Relaxed structures: amorphous Al94Ti6 oxide

A learned potential made each cell by melting and quenching, and DFT then relaxed it at 0 K.

A cell of the glass, with its volume free (Al38O61Ti2), relaxed in r2SCAN+rVV10:
101
Lattice="10.1492 0 0 0 10.1492 0 0 0 10.1492" pbc="T T T"
O 7.084 0.958 0.156
Al 5.56 3.95 0.281
O 5.102 7.534 0.316
Al 4.394 9.13 0.296
O 8.952 4.103 0.37
O 6.537 5.528 0.438
O 2.743 9.002 0.372
Al 0.553 6.013 0.549
O 4.638 2.411 0.677
O 8.347 8.776 0.723
O 9.517 1.571 0.783
Al 1.157 9.053 0.836
Al 8.425 0.302 1.248
Al 0.619 2.973 1.256
O 6.941 3.059 1.442
O 0.501 7.535 1.536
O 4.438 4.783 1.636
Al 5.895 1.489 1.721
O 1.096 4.853 1.729
Al 5.292 6.402 1.686
O 5.022 9.966 1.711
Al 8.332 7.28 1.78
Al 3.641 3.187 1.99
Al 8.268 4.068 2.114
O 2.059 2.359 2.289
O 0.872 9.864 2.401
O 7.402 0.64 2.639
O 6.685 7.035 2.644
O 9.66 3.191 2.723
O 8.681 5.723 2.685
O 4.101 7.284 2.815
Al 4.395 9.04 3.119
O 4.786 2.512 3.232
Al 0.361 8.315 3.245
O 8.746 8.387 3.21
Al 1.656 1.067 3.477
Al 1.014 5.153 3.464
O 3.192 0.057 3.728
Al 7.408 9.398 3.715
O 7.588 3.882 3.977
Al 7.244 5.832 3.976
O 1.053 6.843 3.97
O 2.673 4.791 4.126
Al 3.921 6.066 4.142
O 5.736 9.306 4.213
O 5.495 5.23 4.295
O 0.098 1.377 4.416
Al 9.268 2.95 4.431
Al 4.095 1.316 4.65
Al 5.944 3.392 4.6
O 0.652 8.972 4.944
O 2.633 2.211 4.996
O 0.287 4.303 4.956
O 5.796 1.636 5.106
O 3.462 7.355 5.311
O 7.967 9.869 5.357
Al 9.694 0.067 5.465
O 7.928 6.442 5.527
Al 1.664 7.626 5.517
Al 2.061 3.777 5.646
Al 6.183 0.043 5.878
O 8.612 2.535 6.056
O 4.222 0.029 6.288
O 6.066 3.764 6.453
Ti 9.483 5.789 6.526
O 1.192 6.189 6.521
O 5.988 8.457 6.539
Al 4.199 8.348 6.62
O 3.234 4.742 6.746
Al 7.435 7.593 7.037
O 0.155 0.429 7.059
O 1.242 3.036 7.169
O 2.213 8.372 7.16
Al 9.883 2.159 7.268
O 6.356 1.114 7.449
Al 7.28 2.729 7.363
Al 4.692 4.067 7.499
O 9.253 7.382 7.456
O 8.958 4.731 7.797
Ti 2.559 6.258 7.844
Al 4.22 0.846 7.875
O 3.981 2.561 7.974
O 4.207 7.163 7.972
Al 1.33 9.651 8.022
O 6.919 6.36 8.228
O 7.712 8.954 8.333
O 2.484 0.734 8.406
O 8.648 2.041 8.447
Al 2.273 2.507 8.546
Al 6.724 0.099 8.829
O 6.841 3.538 9.03
O 4.998 9.871 8.994
O 4.598 4.881 9.05
Al 5.423 6.459 9.121
Al 9.004 8.158 9.215
Al 7.935 5.19 9.319
O 1.639 6.126 9.313
O 0.359 9.091 9.382
O 1.543 3.081 9.932
Al 8.143 2.527 10.063
O 9.025 6.538 10.078

A cell of the glass, with its volume free (Al38O61Ti2), relaxed in r2SCAN+rVV10:
101
Lattice="10.3194 0 0 0 10.3194 0 0 0 10.3194" pbc="T T T"
Al 9.959 5.988 0.022
Al 8.041 1.618 0.108
O 5.283 10.17 0.138
O 9.839 1.799 0.194
O 1.41 6.494 0.545
O 9.594 7.796 0.586
Al 0.999 8.354 0.895
Al 0.181 3.33 1.002
O 2.955 1.048 1.324
O 5.853 5.803 1.284
Al 4.565 7.143 1.304
O 2.006 3.673 1.408
O 7.815 9.315 1.367
O 6.975 1.464 1.466
Al 3.541 2.764 1.451
Al 6.228 10.027 1.606
O 9.885 4.997 1.687
Al 1.853 5.381 1.861
O 0.429 9.807 1.922
O 2.454 8.514 2.01
O 5.294 8.504 2.182
O 3.476 6.098 2.263
O 9.83 2.718 2.563
O 4.822 3.221 2.617
Ti 9.155 9.17 2.612
Al 2.167 10.254 2.555
Al 5.854 4.774 2.704
O 7.278 3.723 2.855
Al 6.331 2.139 3.029
Al 8.969 4.211 3.038
O 6.032 0.291 3.283
O 1.307 5.958 3.407
Al 2.526 7.358 3.387
O 9.153 7.684 3.48
O 1.398 1.091 3.822
Al 4.957 9.138 3.83
O 3.521 10.207 3.83
O 8.767 0.266 3.878
Al 10.026 1.595 3.888
O 6.057 5.707 4.191
O 8.918 5.267 4.434
Al 10.276 6.627 4.371
O 3.97 7.7 4.356
O 1.295 8.176 4.361
Al 7.206 0.276 4.893
O 6.428 1.947 4.929
Al 2.701 0.843 5.025
O 9.561 2.65 5.132
Al 4.659 6.293 5.071
O 6.225 9.057 5.131
O 3.464 5.177 5.611
Al 7.461 5.313 5.575
O 3.663 2.019 5.894
O 0.535 6.176 6.029
Al 1.326 8.66 5.984
Al 5.409 2.67 6.246
O 6.132 4.317 6.346
O 7.789 6.915 6.298
O 9.961 8.468 6.339
O 1.934 10.311 6.328
Al 9.931 3.497 6.54
Al 1.986 5.329 6.527
O 7.932 0.132 6.585
Al 6.448 8.029 6.577
O 5.177 6.808 6.697
O 1.406 3.658 6.758
O 8.87 4.844 7.154
Al 9.431 6.85 7.256
Al 2.751 2.647 7.353
O 2.193 8.151 7.427
Al 9.225 9.576 7.443
Al 4.663 5.242 7.465
O 4.222 3.496 7.749
O 5.958 1.837 7.779
O 5.939 9.169 7.824
O 9.449 2.563 7.948
Al 6.82 0.362 7.952
O 2.92 5.709 8.031
O 0.204 0.057 8.245
Al 1.993 9.888 8.198
O 8.613 8.203 8.361
O 0.32 6.553 8.633
O 2.049 1.711 8.695
O 3.681 10.065 8.707
Al 8.74 4.064 8.841
Al 0.261 1.666 8.905
Al 5.623 3.197 9.023
O 5.664 5.028 8.962
Ti 2.097 7.102 8.98
Al 4.989 8.8 9.298
O 7.886 0.17 9.36
O 7.391 3.068 9.598
O 8.274 5.622 9.729
O 1.649 8.88 9.708
O 0.002 4.19 9.752
O 6.513 7.791 9.938
Al 6.617 6.033 10.019
O 3.967 7.464 9.957
Al 8.154 8.6 10.026
Al 3.847 0.833 10.066
O 4.454 2.53 10.234

A cell of the glass, with its volume free (Al38O61Ti2), relaxed in r2SCAN+rVV10:
101
Lattice="10.3673 0 0 0 10.3673 0 0 0 10.3673" pbc="T T T"
Al 7.88 7.945 0.189
O 8.34 6.178 0.443
O 3.527 1.444 0.479
Ti 7.34 2.167 0.471
O 9.126 2.348 0.5
Al 1.91 8.532 0.719
O 3.602 7.917 0.755
O 3.937 3.787 1.277
Al 5.316 4.951 1.258
O 6.845 4.072 1.406
O 0.707 7.331 1.442
O 6.038 1.54 1.773
O 7.655 8.584 1.823
Al 8.156 5.116 1.88
Al 4.327 2.036 2.067
O 5.477 6.383 2.301
O 1.867 9.334 2.304
Al 4.049 7.455 2.397
O 9.499 4.277 2.686
O 8.313 0.969 2.935
O 0.673 1.628 3.002
Al 6.717 7.59 3.078
Al 1.06 7.898 3.137
O 3.571 0.778 3.166
O 7.967 6.25 3.24
Al 8.48 9.59 3.15
Al 9.511 2.435 3.318
O 2.682 6.915 3.287
O 5.049 8.57 3.294
Al 6.666 1.901 3.447
Al 1.779 0.373 3.493
O 5.057 3.007 3.479
O 9.927 8.743 3.646
Al 9.389 5.48 4.04
O 7.792 3.024 4.108
Al 4.634 10.055 4.057
O 0.523 6.353 4.303
O 7.35 8.771 4.296
O 2.411 4.092 4.548
O 5.943 0.772 4.643
Al 2.239 5.881 4.642
Al 4.198 3.801 4.743
O 1.678 9.249 4.772
O 10.03 3.07 5.044
O 4.499 5.539 4.982
O 1.911 1.234 5.32
Al 1.343 2.875 5.369
Al 0.041 8.928 5.467
Al 8.374 3.275 5.739
O 8.646 5.166 5.659
O 9.215 10.166 5.718
O 4.087 9.933 5.8
Al 7.675 8.578 5.997
O 4.228 2.626 6.093
Al 5.062 1.046 6.152
O 2.646 6.762 6.157
O 6.451 7.186 6.2
O 9.239 7.745 6.22
Al 2.32 10.171 6.306
Ti 4.541 6.763 6.372
O 6.778 3.784 6.535
Al 6.885 5.504 6.798
O 8.159 1.937 6.927
Al 9.43 6.188 6.885
O 1.706 3.381 7.054
O 1.08 9.111 7.176
Al 8.762 0.387 7.255
O 5.191 5.398 7.434
O 0.62 5.849 7.401
O 7.368 9.598 7.429
Al 3.159 2.556 7.51
O 2.859 0.855 7.846
O 5.699 1.199 7.754
Al 6.803 2.585 7.848
Al 2.076 6.833 7.931
O 8.129 5.813 8.045
O 3.868 7.378 8.157
O 9.676 3.433 8.348
Al 0.946 4.345 8.47
O 9.925 0.515 8.607
Al 4.214 5.091 8.833
O 2.496 5.287 8.842
Al 6.23 9.993 8.797
O 4.041 3.299 8.877
Al 0.429 9.27 8.88
O 7.19 3.467 9.328
Al 8.657 4.641 9.295
O 4.55 9.628 9.291
Al 10.172 2.096 9.447
O 1.328 7.635 9.37
Al 3.195 0.306 9.526
O 6.467 8.269 9.614
O 1.418 2.846 9.668
Al 4.729 7.802 9.708
O 9.401 8.331 9.724
O 7.186 0.774 9.751
O 10.313 5.172 9.828
O 1.672 9.949 10.003
O 5.039 5.888 10.13
Al 3.008 3.041 10.34
Al 10.318 6.822 10.331
